Relaxed point defects in AsPO5 (C2/c)

Each is one defect in a periodic cell, named by the atoms that it adds and removes. Nearby atoms may have rearranged, and its site needn't be the most stable one. Unless it was free, the lattice is the bulk crystal's, which may come from another functional.

O in place of one As atom (As11O61P12, charge -4, atomic moments summing to 0.9 μB), loosely relaxed in r2SCAN+rVV10:
84
Lattice="6.3376 -7.8214 0.0628 2.7473 7.8214 -5.9063 3.5903 7.8214 5.9691" pbc="T T T"
P 8.516 1.282 -4.491
P 5.238 5.267 -4.412
O 7.544 2.248 -3.71
O 4.23 6.146 -3.654
O 5.932 4.35 -3.424
O 9.086 0.382 -3.305
As 4.616 0.022 -2.919
As 7.689 3.847 -2.857
As 4.466 7.81 -2.946
As 7.651 -3.89 -2.794
O 6.347 -0.284 -2.485
O 3.193 3.498 -2.447
O 6.233 7.343 -2.364
O 7.942 -2.13 -2.259
O 9.47 3.482 -2.335
O 4.844 1.684 -2.211
O 4.84 9.479 -2.231
O 7.969 5.562 -2.09
O 7.033 -4.562 -1.467
O 3.794 -0.634 -1.49
P 3.833 2.57 -1.456
P 6.947 -1.303 -1.407
P 10.214 2.559 -1.392
O 6.982 3.167 -1.408
P 6.961 6.443 -1.38
O 3.871 7.128 -1.434
O 10.154 7.074 -1.424
O 7.031 11.046 -1.385
O 9.051 9.317 -0.785
O 5.856 -1.95 -0.721
O 2.842 1.655 -0.722
O 5.928 5.522 -0.691
O 9.207 1.688 -0.633
O 6.028 13.384 -0.645
O 4.636 11.245 -0.457
O 4.281 -4.427 -0.35
O 1.462 -0.541 -0.434
O 7.827 -0.427 -0.43
O 4.62 3.361 -0.404
O 7.698 7.276 -0.343
As 3.165 0.01 0.017
As 3.178 7.838 0.033
As 6.296 3.898 0.064
As 9.49 7.799 0.073
As 6.341 11.728 0.106
O 2.168 4.424 0.396
O 4.964 8.36 0.419
O 4.888 0.519 0.498
O 7.987 4.436 0.515
O 6.846 -6.038 0.605
O 11.165 8.186 0.632
O 8.051 12.249 0.554
O 6.254 -3.772 0.792
O 3.493 -1.655 0.763
O 6.651 2.256 0.808
O 9.773 6.133 0.775
O 6.721 10.088 0.79
O 3.674 6.344 0.919
O 2.557 0.64 1.543
P 5.63 1.359 1.533
O 5.632 4.587 1.543
P 2.645 5.294 1.45
P 8.775 5.26 1.547
O 8.78 8.52 1.525
P 5.677 9.185 1.496
O 5.633 -3.012 1.623
O 8.845 0.731 1.59
O 5.635 12.398 1.567
O 4.665 10.053 2.174
O 7.911 -1.647 2.258
O 4.611 2.246 2.27
O 7.831 6.177 2.333
O 9.502 4.307 2.427
O 6.378 0.429 2.469
O 6.424 8.279 2.467
O 3.311 4.516 2.634
As 8.14 -0.006 3.046
As 4.97 3.9 3.041
O 6.639 3.307 3.423
O 3.552 7.36 3.563
O 8.389 1.625 3.816
O 5.327 5.555 3.792
P 4.297 6.442 4.514
P 7.358 2.529 4.58

O in place of one P atom (As12O61P11, charge +1), loosely relaxed in r2SCAN+rVV10:
84
Lattice="6.3376 -7.8214 0.0628 2.7473 7.8214 -5.9063 3.5903 7.8214 5.9691" pbc="T T T"
O 7.691 0.431 -5.111
O 7.787 1.827 -4.866
P 5.284 5.236 -4.422
O 4.346 6.146 -3.605
O 6.028 4.312 -3.462
O 7.528 2.052 -3.391
As 4.73 7.833 -2.997
As 7.759 3.864 -2.88
O 9.31 0.081 -2.587
O 3.105 3.43 -2.465
O 6.256 -0.495 -2.447
O 9.502 3.418 -2.397
O 6.35 7.365 -2.422
O 4.864 1.646 -2.206
O 8.063 5.546 -2.179
O 8.018 -2.258 -2.136
O 4.931 9.437 -2.142
O 3.87 -0.698 -1.474
P 3.861 2.55 -1.476
O 3.683 7.163 -1.499
O 7.035 -4.592 -1.42
P 7.018 -1.328 -1.43
P 10.235 2.54 -1.388
O 7.054 3.2 -1.416
P 7.074 6.433 -1.423
O 7.044 11.062 -1.429
O 10.229 7.158 -1.333
O 2.857 1.654 -0.728
O 6.024 5.565 -0.719
O 6.042 13.397 -0.669
O 4.576 -4.204 -0.627
O 6.039 -2.193 -0.619
O 9.222 1.715 -0.568
O 9.247 9.532 -0.577
O 1.46 -0.478 -0.526
O 4.615 3.443 -0.495
O 4.636 11.279 -0.482
O 7.732 -0.388 -0.449
O 7.788 7.351 -0.443
As 6.29 -3.866 -0.001
As 3.174 -0.005 -0.028
As 6.332 3.897 0.053
As 9.485 7.846 0.114
As 6.345 11.738 0.05
As 9.413 0.075 0.176
O 8.017 -3.503 0.644
O 4.881 0.464 0.565
O 8.063 4.405 0.561
O 4.847 8.265 0.551
O 8.078 12.207 0.569
O 6.414 -5.656 0.726
O 3.503 -1.644 0.74
O 3.394 6.187 0.697
O 6.625 10.056 0.747
O 6.635 2.247 0.779
O 9.825 6.191 0.823
O 2.423 0.735 1.429
O 5.605 -3.291 1.517
P 5.626 1.37 1.543
O 5.622 4.612 1.498
P 2.43 5.28 1.507
P 5.628 9.18 1.521
O 5.665 12.431 1.533
O 8.758 0.746 1.62
P 8.818 5.285 1.56
O 8.775 8.542 1.556
O 4.6 2.275 2.248
O 7.774 -1.627 2.312
O 7.803 6.176 2.292
O 4.632 10.083 2.267
O 3.222 4.441 2.501
O 6.383 8.298 2.511
O 6.376 0.515 2.573
O 9.571 4.399 2.551
As 4.944 3.923 2.983
As 8.122 7.823 3.024
As 4.968 11.739 2.998
As 8.118 0.012 3.084
O 6.661 3.371 3.432
O 3.518 7.331 3.471
O 5.293 5.566 3.714
O 8.466 1.655 3.824
P 7.44 2.591 4.481
P 4.288 6.456 4.464

O in place of one P atom (As12O61P11, charge +3), loosely relaxed in r2SCAN+rVV10:
84
Lattice="6.3376 -7.8214 0.0628 2.7473 7.8214 -5.9063 3.5903 7.8214 5.9691" pbc="T T T"
P 5.302 5.226 -4.423
O 8.587 1.466 -4.285
O 7.569 2.038 -3.756
O 4.389 6.118 -3.566
O 6.095 4.312 -3.46
As 4.746 7.811 -2.992
As 4.519 0.021 -2.897
As 7.788 4.044 -2.816
O 2.977 7.813 -2.641
O 9.454 3.345 -2.471
O 6.261 -0.462 -2.435
O 3.065 3.444 -2.427
O 6.361 7.384 -2.398
O 4.85 1.667 -2.182
O 4.914 9.435 -2.165
O 7.986 -2.277 -2.107
O 8.124 5.649 -2.102
O 3.86 -0.694 -1.453
O 7.09 3.209 -1.455
O 3.692 7.137 -1.495
O 6.967 -4.597 -1.371
P 7.006 -1.312 -1.428
P 10.226 2.529 -1.397
P 3.839 2.564 -1.45
P 7.027 6.461 -1.372
O 7.022 11.069 -1.418
O 10.361 7.143 -1.307
O 5.948 -2.159 -0.653
O 2.851 1.664 -0.692
O 6.01 5.554 -0.717
O 9.135 9.46 -0.653
O 6.045 13.404 -0.68
O 9.208 1.684 -0.617
O 1.457 -0.475 -0.498
O 4.618 3.457 -0.484
O 4.597 11.305 -0.519
O 4.586 -4.443 -0.351
O 7.74 -0.429 -0.416
O 7.704 7.397 -0.374
O 11.083 7.865 -0.179
As 6.277 -3.757 -0.006
As 3.171 -0.002 -0.013
As 6.322 3.862 0.069
As 6.33 11.759 0.05
As 9.444 0.069 0.159
As 9.328 7.853 0.192
O 4.859 8.287 0.539
O 8.012 -3.431 0.602
O 4.873 0.449 0.601
O 8.022 4.37 0.589
O 8.077 12.186 0.608
O 3.511 -1.653 0.739
O 3.431 6.209 0.728
O 6.574 -5.731 0.751
O 6.638 2.215 0.757
O 9.708 6.175 0.801
O 6.604 10.086 0.758
O 2.421 0.724 1.444
O 5.645 4.584 1.523
P 2.46 5.291 1.512
P 5.626 9.193 1.53
O 5.624 12.436 1.534
O 5.688 -3.238 1.56
O 8.799 0.801 1.574
P 5.644 1.346 1.562
P 8.756 5.263 1.596
O 8.87 8.609 1.645
O 7.821 -1.598 2.335
O 4.665 2.259 2.311
O 7.773 6.203 2.316
O 4.623 10.078 2.3
O 3.227 4.403 2.471
O 6.407 8.315 2.504
O 6.423 0.481 2.575
O 9.539 4.409 2.587
As 8.187 0.072 3.006
As 4.962 3.931 3.02
As 11.279 3.914 3.071
O 3.545 7.381 3.476
O 6.7 3.476 3.578
O 5.287 5.592 3.702
O 8.432 1.695 3.771
P 7.415 2.548 4.546
P 4.295 6.473 4.469

O in place of one P atom (As12O61P11, charge -1), loosely relaxed in r2SCAN+rVV10:
84
Lattice="6.3376 -7.8214 0.0628 2.7473 7.8214 -5.9063 3.5903 7.8214 5.9691" pbc="T T T"
O 8.403 1.6 -4.358
P 5.234 5.263 -4.392
O 7.379 2.32 -3.714
O 4.248 6.124 -3.616
O 6.011 4.376 -3.421
O 9.168 0.393 -2.986
As 4.565 -0.001 -2.925
As 7.764 3.956 -2.876
As 4.495 7.821 -2.905
O 6.282 -0.469 -2.395
O 3.099 3.428 -2.433
O 9.461 3.408 -2.37
O 6.281 7.326 -2.415
O 8.029 -2.269 -2.157
O 4.867 1.66 -2.188
O 8.043 5.573 -2.139
O 4.938 9.474 -2.134
O 10.064 7.08 -1.49
O 7.002 -4.596 -1.406
P 7.044 -1.35 -1.421
O 3.853 -0.674 -1.448
P 3.853 2.544 -1.445
P 10.228 2.524 -1.378
O 7.044 3.222 -1.432
P 7.025 6.474 -1.4
O 7.019 11.065 -1.412
O 3.969 7.075 -1.339
O 6.015 -2.234 -0.679
O 2.842 1.66 -0.698
O 6.034 5.546 -0.667
O 9.11 9.484 -0.686
O 6.011 13.39 -0.657
O 9.245 1.658 -0.572
O 1.434 -0.475 -0.501
O 4.608 3.432 -0.46
O 4.609 11.278 -0.453
O 4.597 -4.411 -0.45
O 7.802 -0.492 -0.418
O 7.766 7.333 -0.39
As 3.142 -0.003 0.034
As 3.2 7.806 0.049
As 6.299 -3.87 0.05
As 6.341 3.902 0.056
As 9.56 7.827 0.081
As 6.33 11.741 0.063
O 11.22 8.214 0.225
O 8.077 -3.423 0.54
O 4.869 0.497 0.522
O 8.054 4.356 0.6
O 4.918 8.276 0.606
O 8.066 12.206 0.579
O 3.476 -1.662 0.744
O 6.643 2.246 0.769
O 9.802 6.122 0.794
O 3.509 6.155 0.805
O 6.65 10.084 0.791
O 6.713 -5.481 0.88
O 5.663 -3.172 1.541
O 2.454 0.671 1.509
P 5.633 1.359 1.519
O 5.645 4.582 1.533
P 2.486 5.253 1.499
O 5.651 12.411 1.549
O 8.817 0.658 1.572
P 8.817 5.261 1.569
O 8.854 8.496 1.578
P 5.667 9.187 1.558
O 7.813 -1.678 2.289
O 4.66 2.253 2.299
O 7.823 6.158 2.329
O 4.652 10.074 2.302
O 6.384 0.438 2.459
O 3.223 4.352 2.489
O 9.566 4.378 2.571
O 6.428 8.32 2.552
As 8.099 -0.017 3.036
As 4.966 3.916 3.022
As 11.293 3.908 3.082
O 3.488 7.353 3.513
O 6.686 3.483 3.555
O 8.378 1.668 3.706
O 5.243 5.587 3.72
P 7.409 2.533 4.527
P 4.249 6.472 4.495

O in place of one P atom (As12O61P11, charge -3), loosely relaxed in r2SCAN+rVV10:
84
Lattice="6.3376 -7.8214 0.0628 2.7473 7.8214 -5.9063 3.5903 7.8214 5.9691" pbc="T T T"
O 7.082 2.019 -4.754
P 5.231 5.25 -4.382
O 4.203 6.095 -3.658
O 7.209 2.115 -3.35
O 5.972 4.371 -3.395
O 9.093 0.458 -3.194
As 1.401 3.942 -2.972
As 4.296 7.838 -2.982
As 4.538 -0.018 -2.883
As 7.755 3.816 -2.923
O 3.161 3.405 -2.491
O 6.295 7.263 -2.467
O 6.246 -0.513 -2.387
O 9.482 3.429 -2.344
O 8.064 -2.218 -2.214
O 4.88 1.62 -2.145
O 8.067 5.488 -2.149
O 4.94 9.449 -2.149
O 7.113 -4.583 -1.48
P 3.866 2.54 -1.452
P 7.051 6.434 -1.485
P 7.051 -1.386 -1.406
O 3.836 -0.699 -1.42
P 10.253 2.516 -1.407
O 7.072 3.212 -1.375
O 10.256 7.178 -1.351
O 7.054 11.046 -1.426
O 4.01 7.068 -1.336
O 4.605 -4.238 -0.697
O 2.872 1.66 -0.69
O 6.075 5.555 -0.655
O 9.144 9.512 -0.737
O 6.039 13.383 -0.684
O 6.109 -2.293 -0.638
O 9.27 1.664 -0.577
O 1.447 -0.493 -0.495
O 4.619 3.441 -0.478
O 7.804 7.328 -0.48
O 4.65 11.265 -0.471
O 7.82 -0.476 -0.441
As 6.353 3.916 0.045
As 3.219 7.804 0.019
As 6.359 11.721 0.048
As 6.412 -4.078 0.116
As 3.15 -0.008 0.067
As 9.474 7.878 0.102
O 8.178 -3.306 0.506
O 4.915 0.459 0.537
O 8.068 4.376 0.62
O 4.949 8.28 0.594
O 8.087 12.188 0.554
O 3.472 -1.682 0.748
O 11.055 8.537 0.744
O 6.786 -5.514 0.784
O 6.642 2.251 0.799
O 9.796 6.193 0.827
O 6.678 10.072 0.789
O 3.568 6.223 0.89
O 5.593 -3.258 1.513
O 2.511 0.652 1.523
P 5.643 1.348 1.535
O 5.612 4.586 1.504
P 2.521 5.299 1.515
O 5.669 12.425 1.511
O 8.825 0.671 1.56
P 8.815 5.29 1.579
O 8.636 8.47 1.562
P 5.668 9.194 1.556
O 4.647 10.118 2.217
O 4.621 2.24 2.26
O 7.789 6.15 2.342
O 7.838 -1.658 2.352
O 6.4 0.464 2.522
O 3.23 4.389 2.531
O 9.584 4.42 2.555
O 6.373 8.351 2.618
As 8.146 0.008 3.049
As 4.951 3.897 2.989
O 6.662 3.396 3.399
O 3.547 7.361 3.507
O 8.438 1.673 3.722
O 5.282 5.562 3.718
P 7.433 2.587 4.459
P 4.293 6.46 4.484

O in place of one P atom (As12O61P11, charge +2, atomic moments summing to 0.9 μB), loosely relaxed in r2SCAN+rVV10:
84
Lattice="6.3376 -7.8214 0.0628 2.7473 7.8214 -5.9063 3.5903 7.8214 5.9691" pbc="T T T"
P 5.291 5.231 -4.418
O 8.541 1.577 -4.269
O 7.465 2.224 -3.74
O 4.358 6.13 -3.588
O 6.066 4.334 -3.447
As 4.735 7.81 -2.987
As 4.52 0.011 -2.891
As 7.783 3.932 -2.872
O 9.316 0.029 -2.572
O 6.257 -0.463 -2.427
O 3.077 3.435 -2.433
O 9.488 3.357 -2.443
O 6.355 7.346 -2.417
O 4.852 1.655 -2.173
O 7.992 -2.267 -2.127
O 8.107 5.575 -2.111
O 4.938 9.416 -2.138
O 3.694 7.122 -1.488
O 6.981 -4.578 -1.39
P 7.003 -1.327 -1.421
O 3.854 -0.698 -1.446
P 10.24 2.523 -1.396
P 3.838 2.554 -1.448
O 7.066 3.206 -1.437
P 7.042 6.419 -1.402
O 7.022 11.073 -1.419
O 10.375 7.155 -1.299
O 5.966 -2.193 -0.665
O 2.846 1.653 -0.696
O 6.007 5.547 -0.712
O 9.129 9.455 -0.663
O 6.042 13.394 -0.688
O 9.216 1.681 -0.61
O 1.456 -0.486 -0.487
O 4.607 3.443 -0.472
O 4.612 11.282 -0.496
O 4.567 -4.404 -0.398
O 7.742 -0.443 -0.408
O 7.726 7.366 -0.409
O 11.094 7.894 -0.157
As 6.276 -3.808 0.025
As 3.168 -0.007 0.001
As 6.324 3.861 0.062
As 6.331 11.748 0.059
As 9.447 0.064 0.159
As 9.333 7.853 0.185
O 4.87 8.288 0.537
O 8.029 -3.398 0.589
O 4.879 0.443 0.601
O 8.025 4.372 0.591
O 8.074 12.196 0.593
O 6.601 -5.625 0.722
O 3.509 -1.654 0.745
O 3.451 6.219 0.746
O 6.64 2.214 0.773
O 9.714 6.178 0.809
O 6.624 10.076 0.765
O 2.428 0.726 1.454
O 5.643 4.583 1.519
P 2.467 5.297 1.511
P 5.631 9.192 1.532
O 5.632 12.437 1.536
O 5.693 -3.197 1.559
O 8.805 0.8 1.572
P 5.645 1.344 1.566
P 8.76 5.26 1.595
O 8.839 8.586 1.634
O 4.652 2.248 2.309
O 7.775 6.194 2.321
O 4.626 10.078 2.292
O 7.834 -1.596 2.351
O 3.233 4.407 2.475
O 6.398 8.309 2.512
O 6.42 0.473 2.578
O 9.544 4.4 2.577
As 8.194 0.076 3.005
As 4.964 3.921 3.01
As 11.284 3.914 3.073
O 3.554 7.386 3.482
O 6.685 3.455 3.556
O 5.284 5.584 3.704
O 8.431 1.699 3.764
P 7.412 2.553 4.543
P 4.296 6.47 4.473

O in place of one P atom (As12O61P11, charge -2, atomic moments summing to 0.9 μB), loosely relaxed in r2SCAN+rVV10:
84
Lattice="6.3376 -7.8214 0.0628 2.7473 7.8214 -5.9063 3.5903 7.8214 5.9691" pbc="T T T"
O 7.509 0.526 -5.105
O 7.444 1.889 -4.79
P 5.221 5.247 -4.384
O 4.202 6.1 -3.656
O 7.24 2.097 -3.377
O 5.975 4.368 -3.393
O 9.151 0.507 -3.173
As 1.403 3.952 -2.986
As 4.343 7.835 -2.956
As 4.529 0.005 -2.895
As 7.734 3.819 -2.911
O 3.142 3.418 -2.484
O 6.271 7.254 -2.482
O 6.246 -0.506 -2.415
O 9.465 3.4 -2.378
O 8.063 -2.22 -2.2
O 4.88 1.641 -2.155
O 8.057 5.496 -2.166
O 4.968 9.456 -2.125
O 7.095 -4.547 -1.469
P 3.862 2.552 -1.453
P 7.042 6.44 -1.49
P 7.059 -1.346 -1.431
O 3.854 -0.689 -1.423
P 10.251 2.513 -1.413
O 7.058 3.206 -1.385
O 10.251 7.181 -1.35
O 7.064 11.041 -1.421
O 4.011 7.064 -1.324
O 4.62 -4.22 -0.68
O 2.872 1.67 -0.689
O 6.047 13.388 -0.68
O 6.104 -2.246 -0.634
O 9.277 1.672 -0.562
O 6.086 5.559 -0.646
O 9.209 9.539 -0.649
O 1.452 -0.475 -0.52
O 7.812 -0.447 -0.457
O 4.614 3.458 -0.482
O 7.795 7.37 -0.518
O 4.634 11.296 -0.497
As 6.362 -3.961 0.049
As 3.214 7.807 0.019
As 6.345 11.724 0.04
As 3.156 -0.01 0.062
As 6.345 3.912 0.053
As 9.465 7.865 0.1
O 8.104 -3.393 0.57
O 4.92 0.446 0.552
O 8.059 4.358 0.63
O 4.926 8.255 0.636
O 8.078 12.172 0.569
O 6.727 -5.535 0.675
O 3.464 -1.69 0.741
O 6.635 2.249 0.79
O 3.499 6.182 0.848
O 9.771 6.184 0.8
O 6.645 10.07 0.779
O 5.581 -3.297 1.504
O 2.499 0.661 1.507
P 5.64 1.351 1.539
O 5.611 4.588 1.513
P 2.479 5.279 1.532
O 5.657 12.436 1.505
O 8.808 0.666 1.56
P 8.801 5.29 1.579
O 8.663 8.507 1.556
P 5.65 9.198 1.566
O 4.635 10.127 2.24
O 7.798 -1.663 2.347
O 4.617 2.248 2.256
O 7.782 6.172 2.324
O 3.214 4.386 2.538
O 6.399 0.493 2.552
O 9.584 4.442 2.568
O 6.377 8.367 2.624
As 8.142 0.003 3.048
As 4.946 3.897 2.992
O 6.671 3.383 3.417
O 3.54 7.336 3.482
O 5.29 5.555 3.723
O 8.462 1.664 3.757
P 7.454 2.588 4.466
P 4.297 6.459 4.476

As in place of one O atom (As13O59P12, charge +1), loosely relaxed in r2SCAN+rVV10:
84
Lattice="6.3376 -7.8214 0.0628 2.7473 7.8214 -5.9063 3.5903 7.8214 5.9691" pbc="T T T"
P 8.388 1.236 -4.363
P 5.164 5.096 -4.301
O 4.264 6.175 -3.709
O 7.399 2.123 -3.613
O 9.155 0.365 -3.378
O 5.694 4.16 -3.254
As 4.551 0.06 -2.95
As 7.616 3.803 -2.86
As 4.55 7.786 -2.906
O 6.304 -0.334 -2.468
O 3.085 3.528 -2.456
O 9.455 3.41 -2.432
O 6.261 7.339 -2.395
O 7.948 -2.224 -2.166
O 4.823 1.705 -2.193
O 4.863 9.455 -2.245
O 8.032 5.648 -2.067
O 7.024 -4.615 -1.466
P 3.857 2.658 -1.485
P 6.989 -1.253 -1.448
O 3.816 -0.624 -1.43
P 10.205 2.542 -1.43
O 3.865 7.106 -1.437
O 10.161 7.119 -1.415
O 7.033 11.037 -1.413
O 7.048 3.19 -1.343
P 7.01 6.497 -1.348
O 5.902 -2.041 -0.727
O 9.214 1.651 -0.656
O 2.805 1.795 -0.718
O 9.149 9.44 -0.685
O 6.025 13.401 -0.672
O 6.006 5.58 -0.628
O 1.458 -0.487 -0.452
O 4.608 3.484 -0.46
O 4.613 11.253 -0.498
O 4.585 -4.468 -0.426
O 7.788 -0.452 -0.422
O 7.707 7.413 -0.342
As 3.109 0.198 -0.067
As 3.19 7.834 0.029
As 6.312 11.736 0.035
As 6.453 -4.119 0.076
As 6.335 3.937 0.092
As 9.468 7.82 0.074
O 4.877 0.489 0.533
O 1.916 4.322 0.497
O 4.913 8.331 0.534
O 8.048 12.229 0.522
O 8.037 4.405 0.618
O 11.228 8.226 0.577
O 6.71 -5.748 0.789
O 6.641 2.271 0.8
O 3.552 6.207 0.784
O 9.778 6.174 0.803
O 6.66 10.111 0.799
O 3.652 -1.979 0.914
As 5.476 -2.141 1.335
O 2.552 0.628 1.508
P 5.641 1.385 1.542
P 2.58 5.255 1.489
O 8.807 8.557 1.546
P 5.65 9.216 1.532
O 5.633 12.457 1.509
O 8.825 0.685 1.571
O 5.64 4.608 1.56
P 8.794 5.298 1.588
O 7.852 -1.69 2.274
O 4.636 2.264 2.288
O 4.641 10.116 2.262
O 7.821 6.199 2.372
O 6.39 0.444 2.482
O 6.397 8.342 2.543
O 3.284 4.443 2.57
O 9.554 4.407 2.566
As 4.986 3.916 3.04
As 11.272 3.96 3.037
As 8.152 -0.002 3.051
O 6.702 3.421 3.518
O 3.549 7.356 3.516
O 8.44 1.642 3.766
O 5.318 5.571 3.774
P 7.426 2.524 4.521
P 4.294 6.454 4.493

As in place of one O atom (As13O59P12, charge +3), loosely relaxed in r2SCAN+rVV10:
84
Lattice="6.3376 -7.8214 0.0628 2.7473 7.8214 -5.9063 3.5903 7.8214 5.9691" pbc="T T T"
P 8.436 1.232 -4.37
P 5.274 5.164 -4.398
O 7.46 2.226 -3.638
O 4.334 6.092 -3.64
O 6.132 4.283 -3.49
O 9.16 0.348 -3.361
As 4.572 7.765 -2.91
As 7.664 3.683 -2.645
O 6.28 -0.299 -2.512
O 9.436 3.385 -2.456
O 6.34 7.242 -2.488
O 3.077 3.562 -2.393
O 4.891 9.457 -2.259
O 7.923 -2.191 -2.152
O 4.792 1.727 -2.23
O 8.042 5.408 -2.211
P 7.035 -1.146 -1.507
P 3.832 2.642 -1.455
O 6.974 -4.527 -1.401
O 3.823 -0.586 -1.435
P 10.242 2.52 -1.418
P 7.026 6.363 -1.439
O 3.928 7.115 -1.426
O 10.222 7.07 -1.402
O 7.02 11.031 -1.377
O 6.959 3.059 -1.267
O 9.231 1.656 -0.666
O 2.784 1.762 -0.706
O 6.004 5.465 -0.738
O 9.13 9.372 -0.715
O 5.921 -1.857 -0.646
O 6.002 13.382 -0.642
O 1.335 -0.467 -0.457
O 7.814 -0.342 -0.484
O 7.785 7.213 -0.46
O 4.602 11.277 -0.514
O 4.519 -4.461 -0.413
O 4.603 3.406 -0.387
As 2.941 0.127 -0.117
As 3.217 7.839 0.046
As 9.489 7.779 0.06
As 6.306 11.729 0.078
As 6.428 -4.1 0.19
As 6.3 3.913 0.175
O 1.922 4.306 0.51
O 4.905 8.348 0.544
O 4.973 0.375 0.635
O 8.017 4.413 0.597
O 11.199 8.241 0.636
O 8.087 12.174 0.58
O 3.544 -1.727 0.694
O 6.739 -5.787 0.767
O 3.542 6.198 0.759
O 9.793 6.16 0.832
O 6.634 10.114 0.834
O 6.66 2.27 0.894
As 5.442 -1.465 1.049
O 2.532 0.629 1.49
P 2.569 5.257 1.487
O 8.739 8.534 1.485
O 5.617 12.448 1.543
O 8.817 0.694 1.572
P 5.673 1.405 1.647
O 5.614 4.63 1.595
P 8.781 5.296 1.598
P 5.617 9.229 1.565
O 7.816 -1.663 2.218
O 4.598 2.245 2.303
O 4.617 10.114 2.32
O 7.793 6.206 2.357
O 6.391 0.422 2.561
O 9.524 4.409 2.59
O 3.271 4.477 2.602
O 6.353 8.33 2.561
As 8.085 7.9 2.976
As 8.192 -0.003 3.071
As 4.966 3.918 3.083
As 11.244 3.958 3.083
O 6.667 3.367 3.503
O 3.55 7.299 3.459
O 8.452 1.629 3.794
O 5.328 5.553 3.836
P 7.407 2.503 4.539
P 4.243 6.413 4.483

As in place of one O atom (As13O59P12, charge +5), loosely relaxed in r2SCAN+rVV10:
84
Lattice="6.3376 -7.8214 0.0628 2.7473 7.8214 -5.9063 3.5903 7.8214 5.9691" pbc="T T T"
P 7.832 1.968 -4.981
P 5.25 5.192 -4.443
As 2.333 6.305 -4.182
O 4.153 6.049 -3.703
O 7.375 2.278 -3.57
O 6.005 4.419 -3.391
As 7.724 3.931 -2.833
As 4.895 8.057 -2.713
O 9.459 3.529 -2.358
O 7.959 -2.161 -2.293
O 6.27 -0.346 -2.346
O 4.74 1.704 -2.267
O 2.986 3.502 -2.288
O 6.438 7.429 -2.306
O 8.04 5.578 -2.166
O 4.926 9.692 -2.145
O 3.697 7.372 -1.687
O 7.018 11.041 -1.479
P 7.008 -1.234 -1.387
O 3.859 -0.666 -1.442
P 3.821 2.557 -1.389
O 7.031 3.201 -1.405
O 10.166 7.026 -1.387
O 6.864 -4.561 -1.298
P 10.185 2.695 -1.319
P 7.042 6.366 -1.332
O 8.938 9.261 -0.811
O 5.951 5.508 -0.73
O 6.113 -2.219 -0.626
O 2.816 1.677 -0.616
O 9.199 1.772 -0.599
O 1.442 -0.382 -0.484
O 7.835 -0.427 -0.411
O 4.616 3.404 -0.409
O 4.641 11.376 -0.388
O 6.157 13.469 -0.394
O 7.741 7.137 -0.231
O 4.373 -4.851 -0.132
As 3.165 0.015 0.02
As 6.424 11.642 -0.003
As 9.499 0.127 0.12
As 6.345 3.864 0.07
As 9.415 7.713 0.062
As 6.639 -3.73 0.235
O 4.905 8.391 0.421
O 1.97 4.401 0.488
O 8.095 4.41 0.549
O 11.163 8.374 0.544
O 4.836 0.484 0.592
O 8.133 12.076 0.553
O 3.594 6.266 0.661
O 6.569 -5.471 0.83
O 3.432 -1.629 0.775
O 6.676 2.226 0.791
O 6.668 10.084 0.833
O 9.919 6.13 0.928
O 5.629 -3.171 1.524
P 5.66 1.352 1.544
P 2.663 5.377 1.493
P 5.66 9.142 1.524
O 2.313 0.679 1.569
O 8.859 0.723 1.626
O 5.75 4.619 1.557
P 8.834 5.216 1.605
O 8.836 8.483 1.552
O 5.701 12.329 1.619
O 7.875 -1.654 2.226
O 4.7 2.277 2.315
O 4.658 10 2.344
O 7.899 6.119 2.405
O 6.377 8.186 2.448
O 6.402 0.414 2.493
O 9.587 4.263 2.545
O 3.351 4.495 2.508
As 8.095 -0.038 3.042
As 5.031 3.944 2.998
As 8.107 7.831 3.034
As 11.198 3.746 3.19
O 3.485 7.279 3.526
O 6.728 3.498 3.681
O 8.366 1.596 3.826
O 5.297 5.558 3.828
P 7.255 2.376 4.527
P 4.322 6.506 4.514

As in place of one O atom (As13O59P12, charge -1), loosely relaxed in r2SCAN+rVV10:
84
Lattice="6.3376 -7.8214 0.0628 2.7473 7.8214 -5.9063 3.5903 7.8214 5.9691" pbc="T T T"
P 8.323 1.175 -4.308
P 5.205 5.106 -4.285
O 4.347 6.284 -3.839
O 7.309 2 -3.557
O 9.099 0.337 -3.299
O 5.623 4.227 -3.154
As 7.693 -3.886 -2.868
As 7.63 3.773 -2.917
As 4.569 7.894 -2.903
O 6.366 -0.415 -2.601
O 9.558 3.375 -2.406
O 3.07 3.495 -2.421
O 6.285 7.326 -2.431
O 4.837 1.737 -2.253
O 7.966 -2.263 -2.06
O 8.071 5.667 -2.127
O 4.961 9.441 -1.98
P 7.019 -1.203 -1.494
O 3.901 -0.55 -1.547
P 3.868 2.606 -1.46
O 3.902 7.12 -1.455
O 6.993 -4.611 -1.419
O 7.083 3.196 -1.353
P 7.05 6.485 -1.399
O 10.236 7.073 -1.414
O 7.038 11.067 -1.396
P 10.252 2.571 -1.349
O 5.895 -1.883 -0.669
O 2.864 1.78 -0.654
O 9.177 9.395 -0.703
O 6.002 13.4 -0.663
O 9.22 1.691 -0.604
O 6.067 5.588 -0.616
O 7.797 -0.359 -0.494
O 4.643 3.478 -0.467
O 4.553 -4.477 -0.434
O 7.734 7.415 -0.396
O 4.607 11.304 -0.385
As 2.855 0.072 -0.017
As 3.192 7.851 0.004
As 6.356 3.922 0.068
As 9.487 7.768 0.054
As 6.323 11.768 0.078
As 6.434 -4.133 0.173
O 1.978 4.239 0.513
O 8.052 12.222 0.55
O 8.08 4.287 0.627
O 11.206 8.137 0.609
O 4.886 8.322 0.553
O 5.057 0.31 0.717
O 9.781 6.105 0.745
O 3.517 6.189 0.709
O 6.6 -5.798 0.81
O 6.641 2.246 0.798
O 6.637 10.12 0.794
O 3.76 -2.224 0.877
As 5.433 -1.651 1.137
O 8.774 0.678 1.539
P 2.578 5.236 1.462
O 8.781 8.523 1.5
P 5.623 9.229 1.527
O 2.364 0.925 1.632
P 5.705 1.376 1.615
O 5.658 4.594 1.56
P 8.796 5.255 1.561
O 5.66 12.47 1.58
O 7.81 -1.701 2.182
O 7.786 6.173 2.223
O 4.655 2.251 2.297
O 4.613 10.126 2.261
O 6.366 8.354 2.507
O 9.566 4.444 2.607
O 3.307 4.481 2.576
O 6.444 0.526 2.652
As 8.156 -0.026 3.033
As 8.118 7.866 2.975
As 5 3.928 3.054
O 3.476 7.158 3.268
O 6.715 3.375 3.497
O 8.496 1.606 3.794
O 5.318 5.594 3.828
P 4.201 6.472 4.432
P 7.452 2.492 4.522
O 4.694 7.621 5.27
